Relaxed structures from a DFT study of CH3CN adsorbed on Ir(111)

They can include metastable forms and reference structures, such as a clean host or a free molecule. Learned potentials proposed many of the starting structures, and made any amorphous part.

A slab (C2H3Ir96N), relaxed in rev-vdW-DF2 with the first 64 atoms held:
102
Lattice="10.9144 0 0 -5.4572 9.4522 0 0 0 30" pbc="T T F"
Ir 1.364 0.788 6
Ir 4.093 0.788 6
Ir 6.822 0.788 6
Ir 9.55 0.788 6
Ir 0 3.151 6
Ir 2.729 3.151 6
Ir 5.457 3.151 6
Ir 8.186 3.151 6
Ir -1.364 5.514 6
Ir 1.364 5.514 6
Ir 4.093 5.514 6
Ir 6.822 5.514 6
Ir -2.729 7.877 6
Ir 0 7.877 6
Ir 2.729 7.877 6
Ir 5.457 7.877 6
Ir 0 0 8.228
Ir 2.729 0 8.228
Ir 5.457 0 8.228
Ir 8.186 0 8.228
Ir -1.364 2.363 8.228
Ir 1.364 2.363 8.228
Ir 4.093 2.363 8.228
Ir 6.822 2.363 8.228
Ir -2.729 4.726 8.228
Ir 0 4.726 8.228
Ir 2.729 4.726 8.228
Ir 5.457 4.726 8.228
Ir -4.093 7.089 8.228
Ir -1.364 7.089 8.228
Ir 1.364 7.089 8.228
Ir 4.093 7.089 8.228
Ir 0 1.575 10.456
Ir 2.729 1.575 10.456
Ir 5.457 1.575 10.456
Ir 8.186 1.575 10.456
Ir -1.364 3.938 10.456
Ir 1.364 3.938 10.456
Ir 4.093 3.938 10.456
Ir 6.822 3.938 10.456
Ir -2.729 6.301 10.456
Ir 0 6.301 10.456
Ir 2.729 6.301 10.456
Ir 5.457 6.301 10.456
Ir -4.093 8.665 10.456
Ir -1.364 8.665 10.456
Ir 1.364 8.665 10.456
Ir 4.093 8.665 10.456
Ir 1.364 0.788 12.684
Ir 4.093 0.788 12.684
Ir 6.822 0.788 12.684
Ir 9.55 0.788 12.684
Ir 0 3.151 12.684
Ir 2.729 3.151 12.684
Ir 5.457 3.151 12.684
Ir 8.186 3.151 12.684
Ir -1.364 5.514 12.684
Ir 1.364 5.514 12.684
Ir 4.093 5.514 12.684
Ir 6.822 5.514 12.684
Ir -2.729 7.877 12.684
Ir 0 7.877 12.684
Ir 2.729 7.877 12.684
Ir 5.457 7.877 12.684
Ir 0.007 0 14.898
Ir 2.734 0.022 14.926
Ir 5.458 0.009 14.902
Ir 1.375 2.358 14.904
Ir 4.097 2.362 14.894
Ir 6.815 2.359 14.894
Ir 9.546 2.357 14.906
Ir 0.001 4.717 14.894
Ir 2.735 4.714 14.907
Ir 5.448 4.708 14.918
Ir 8.174 4.717 14.893
Ir -1.37 7.095 14.893
Ir 1.361 7.089 14.902
Ir 4.094 7.083 14.895
Ir 6.818 7.09 14.901
Ir 2.728 9.45 14.894
Ir -0.001 1.562 17.082
Ir 8.195 1.562 17.085
Ir -1.371 3.934 17.08
Ir 6.846 3.931 17.079
Ir 1.312 3.958 17.064
Ir -2.731 6.287 17.079
Ir -0.003 6.291 17.076
Ir 2.729 6.317 17.079
Ir 5.461 6.292 17.081
Ir -1.355 8.602 17.065
Ir 1.389 8.64 17.085
Ir -4.091 8.66 17.082
Ir 4.108 8.655 17.08
Ir 5.515 1.533 17.171
Ir 2.731 1.561 17.22
Ir 4.091 3.98 17.172
N 3.582 2.834 18.74
C 4.312 1.708 18.804
H -0.739 9.344 19.896
C 4.416 0.93 20.083
H 3.458 0.955 20.623
H 5.187 1.406 20.712

A slab (C2H3Ir96N), relaxed in rev-vdW-DF2 with the first 64 atoms held:
102
Lattice="10.9144 0 0 -5.4572 9.4522 0 0 0 30" pbc="T T F"
Ir 1.364 0.788 6
Ir 4.093 0.788 6
Ir 6.822 0.788 6
Ir 9.55 0.788 6
Ir 0 3.151 6
Ir 2.729 3.151 6
Ir 5.457 3.151 6
Ir 8.186 3.151 6
Ir -1.364 5.514 6
Ir 1.364 5.514 6
Ir 4.093 5.514 6
Ir 6.822 5.514 6
Ir -2.729 7.877 6
Ir 0 7.877 6
Ir 2.729 7.877 6
Ir 5.457 7.877 6
Ir 0 0 8.228
Ir 2.729 0 8.228
Ir 5.457 0 8.228
Ir 8.186 0 8.228
Ir -1.364 2.363 8.228
Ir 1.364 2.363 8.228
Ir 4.093 2.363 8.228
Ir 6.822 2.363 8.228
Ir -2.729 4.726 8.228
Ir 0 4.726 8.228
Ir 2.729 4.726 8.228
Ir 5.457 4.726 8.228
Ir -4.093 7.089 8.228
Ir -1.364 7.089 8.228
Ir 1.364 7.089 8.228
Ir 4.093 7.089 8.228
Ir 0 1.575 10.456
Ir 2.729 1.575 10.456
Ir 5.457 1.575 10.456
Ir 8.186 1.575 10.456
Ir -1.364 3.938 10.456
Ir 1.364 3.938 10.456
Ir 4.093 3.938 10.456
Ir 6.822 3.938 10.456
Ir -2.729 6.301 10.456
Ir 0 6.301 10.456
Ir 2.729 6.301 10.456
Ir 5.457 6.301 10.456
Ir -4.093 8.665 10.456
Ir -1.364 8.665 10.456
Ir 1.364 8.665 10.456
Ir 4.093 8.665 10.456
Ir 1.364 0.788 12.684
Ir 4.093 0.788 12.684
Ir 6.822 0.788 12.684
Ir 9.55 0.788 12.684
Ir 0 3.151 12.684
Ir 2.729 3.151 12.684
Ir 5.457 3.151 12.684
Ir 8.186 3.151 12.684
Ir -1.364 5.514 12.684
Ir 1.364 5.514 12.684
Ir 4.093 5.514 12.684
Ir 6.822 5.514 12.684
Ir -2.729 7.877 12.684
Ir 0 7.877 12.684
Ir 2.729 7.877 12.684
Ir 5.457 7.877 12.684
Ir -1.359 2.358 14.901
Ir 1.369 2.355 14.899
Ir 4.096 2.356 14.899
Ir 6.825 2.361 14.898
Ir -2.726 4.727 14.9
Ir 0.005 4.724 14.9
Ir 2.733 4.724 14.9
Ir 5.465 4.727 14.899
Ir -4.087 7.1 14.924
Ir -1.365 7.09 14.899
Ir 1.368 7.086 14.9
Ir 4.103 7.089 14.899
Ir -5.442 9.443 14.924
Ir -2.735 9.442 14.924
Ir 0.001 9.449 14.9
Ir 2.736 9.45 14.901
Ir 0.001 1.594 17.078
Ir 2.749 1.592 17.076
Ir 5.471 1.569 17.082
Ir 8.194 1.571 17.083
Ir -1.351 3.931 17.082
Ir 1.378 3.934 17.083
Ir 4.106 3.931 17.085
Ir 6.834 3.93 17.082
Ir -2.7 6.27 17.078
Ir 0.013 6.294 17.085
Ir 2.74 6.292 17.083
Ir 5.453 6.275 17.076
Ir -1.323 8.655 17.078
Ir 1.377 8.657 17.082
Ir 4.078 8.654 17.078
Ir -4.081 8.658 17.213
N -4.067 8.651 19.176
C -4.053 8.645 20.335
C -4.03 8.635 21.78
H -3.623 7.681 22.144
H 2.057 0.003 22.153
H -5.048 8.761 22.175

A slab (C2H3Ir96N), relaxed in rev-vdW-DF2 with the first 64 atoms held:
102
Lattice="10.9144 0 0 -5.4572 9.4522 0 0 0 30" pbc="T T F"
Ir 1.364 0.788 6
Ir 4.093 0.788 6
Ir 6.822 0.788 6
Ir 9.55 0.788 6
Ir 0 3.151 6
Ir 2.729 3.151 6
Ir 5.457 3.151 6
Ir 8.186 3.151 6
Ir -1.364 5.514 6
Ir 1.364 5.514 6
Ir 4.093 5.514 6
Ir 6.822 5.514 6
Ir -2.729 7.877 6
Ir 0 7.877 6
Ir 2.729 7.877 6
Ir 5.457 7.877 6
Ir 0 0 8.228
Ir 2.729 0 8.228
Ir 5.457 0 8.228
Ir 8.186 0 8.228
Ir -1.364 2.363 8.228
Ir 1.364 2.363 8.228
Ir 4.093 2.363 8.228
Ir 6.822 2.363 8.228
Ir -2.729 4.726 8.228
Ir 0 4.726 8.228
Ir 2.729 4.726 8.228
Ir 5.457 4.726 8.228
Ir -4.093 7.089 8.228
Ir -1.364 7.089 8.228
Ir 1.364 7.089 8.228
Ir 4.093 7.089 8.228
Ir 0 1.575 10.456
Ir 2.729 1.575 10.456
Ir 5.457 1.575 10.456
Ir 8.186 1.575 10.456
Ir -1.364 3.938 10.456
Ir 1.364 3.938 10.456
Ir 4.093 3.938 10.456
Ir 6.822 3.938 10.456
Ir -2.729 6.301 10.456
Ir 0 6.301 10.456
Ir 2.729 6.301 10.456
Ir 5.457 6.301 10.456
Ir -4.093 8.665 10.456
Ir -1.364 8.665 10.456
Ir 1.364 8.665 10.456
Ir 4.093 8.665 10.456
Ir 1.364 0.788 12.684
Ir 4.093 0.788 12.684
Ir 6.822 0.788 12.684
Ir 9.55 0.788 12.684
Ir 0 3.151 12.684
Ir 2.729 3.151 12.684
Ir 5.457 3.151 12.684
Ir 8.186 3.151 12.684
Ir -1.364 5.514 12.684
Ir 1.364 5.514 12.684
Ir 4.093 5.514 12.684
Ir 6.822 5.514 12.684
Ir -2.729 7.877 12.684
Ir 0 7.877 12.684
Ir 2.729 7.877 12.684
Ir 5.457 7.877 12.684
Ir 2.726 0 14.918
Ir 5.457 0 14.898
Ir 8.193 0 14.899
Ir 1.382 2.348 14.906
Ir -1.355 2.358 14.901
Ir 4.092 2.354 14.908
Ir 6.819 2.364 14.895
Ir -2.729 4.727 14.893
Ir 0.007 4.721 14.901
Ir 2.733 4.719 14.898
Ir 5.46 4.724 14.9
Ir -4.082 7.101 14.914
Ir -1.365 7.092 14.901
Ir 1.37 7.086 14.898
Ir 4.103 7.09 14.897
Ir -5.428 9.441 14.919
Ir -0.032 1.597 17.066
Ir 5.484 1.572 17.078
Ir 8.187 1.577 17.079
Ir -1.362 3.941 17.081
Ir 1.371 3.946 17.083
Ir 4.103 3.944 17.084
Ir 6.828 3.939 17.078
Ir -2.706 6.281 17.076
Ir 0.014 6.29 17.083
Ir 2.74 6.295 17.08
Ir 5.459 6.299 17.082
Ir -1.314 8.637 17.065
Ir 1.381 8.66 17.083
Ir 4.078 8.655 17.085
Ir 2.748 1.599 17.185
Ir -4.115 8.65 17.224
C 2.48 0.888 19.101
N -3.639 9.26 19.052
C 2.985 1.574 20.33
H 4.078 1.689 20.266
H 2.555 2.585 20.39
H 2.719 0.998 21.227

A slab (C2H3Ir96N), relaxed in rev-vdW-DF2 with the first 64 atoms held:
102
Lattice="10.9144 0 0 -5.4572 9.4522 0 0 0 30" pbc="T T F"
Ir 1.364 0.788 6
Ir 4.093 0.788 6
Ir 6.822 0.788 6
Ir 9.55 0.788 6
Ir 0 3.151 6
Ir 2.729 3.151 6
Ir 5.457 3.151 6
Ir 8.186 3.151 6
Ir -1.364 5.514 6
Ir 1.364 5.514 6
Ir 4.093 5.514 6
Ir 6.822 5.514 6
Ir -2.729 7.877 6
Ir 0 7.877 6
Ir 2.729 7.877 6
Ir 5.457 7.877 6
Ir 0 0 8.228
Ir 2.729 0 8.228
Ir 5.457 0 8.228
Ir 8.186 0 8.228
Ir -1.364 2.363 8.228
Ir 1.364 2.363 8.228
Ir 4.093 2.363 8.228
Ir 6.822 2.363 8.228
Ir -2.729 4.726 8.228
Ir 0 4.726 8.228
Ir 2.729 4.726 8.228
Ir 5.457 4.726 8.228
Ir -4.093 7.089 8.228
Ir -1.364 7.089 8.228
Ir 1.364 7.089 8.228
Ir 4.093 7.089 8.228
Ir 0 1.575 10.456
Ir 2.729 1.575 10.456
Ir 5.457 1.575 10.456
Ir 8.186 1.575 10.456
Ir -1.364 3.938 10.456
Ir 1.364 3.938 10.456
Ir 4.093 3.938 10.456
Ir 6.822 3.938 10.456
Ir -2.729 6.301 10.456
Ir 0 6.301 10.456
Ir 2.729 6.301 10.456
Ir 5.457 6.301 10.456
Ir -4.093 8.665 10.456
Ir -1.364 8.665 10.456
Ir 1.364 8.665 10.456
Ir 4.093 8.665 10.456
Ir 1.364 0.788 12.684
Ir 4.093 0.788 12.684
Ir 6.822 0.788 12.684
Ir 9.55 0.788 12.684
Ir 0 3.151 12.684
Ir 2.729 3.151 12.684
Ir 5.457 3.151 12.684
Ir 8.186 3.151 12.684
Ir -1.364 5.514 12.684
Ir 1.364 5.514 12.684
Ir 4.093 5.514 12.684
Ir 6.822 5.514 12.684
Ir -2.729 7.877 12.684
Ir 0 7.877 12.684
Ir 2.729 7.877 12.684
Ir 5.457 7.877 12.684
Ir 2.734 0.025 14.944
Ir -1.357 2.362 14.896
Ir 1.375 2.369 14.912
Ir 4.095 2.368 14.897
Ir 6.821 2.362 14.898
Ir -2.723 4.73 14.89
Ir 0.003 4.722 14.891
Ir 2.737 4.708 14.914
Ir 5.455 4.715 14.908
Ir -4.091 7.086 14.901
Ir -1.363 7.085 14.901
Ir 1.367 7.078 14.9
Ir 4.094 7.077 14.902
Ir -0.001 9.447 14.898
Ir 2.732 9.444 14.891
Ir -5.448 9.45 14.9
Ir -0.041 1.538 17.07
Ir 5.527 1.531 17.07
Ir 8.201 1.56 17.076
Ir -1.369 3.931 17.073
Ir 6.849 3.926 17.072
Ir -2.723 6.292 17.08
Ir 0.009 6.284 17.082
Ir 2.733 6.315 17.084
Ir 5.463 6.278 17.081
Ir -4.086 8.65 17.084
Ir -1.345 8.642 17.084
Ir 1.378 8.643 17.082
Ir 4.109 8.64 17.083
Ir 2.752 1.529 17.217
Ir 4.127 3.935 17.165
Ir 1.333 3.957 17.181
N 3.41 2.894 18.75
C 2.075 2.99 18.808
H 0.292 2.406 19.88
C 1.336 2.683 20.077
H 1.846 1.879 20.629
H 1.336 3.595 20.698
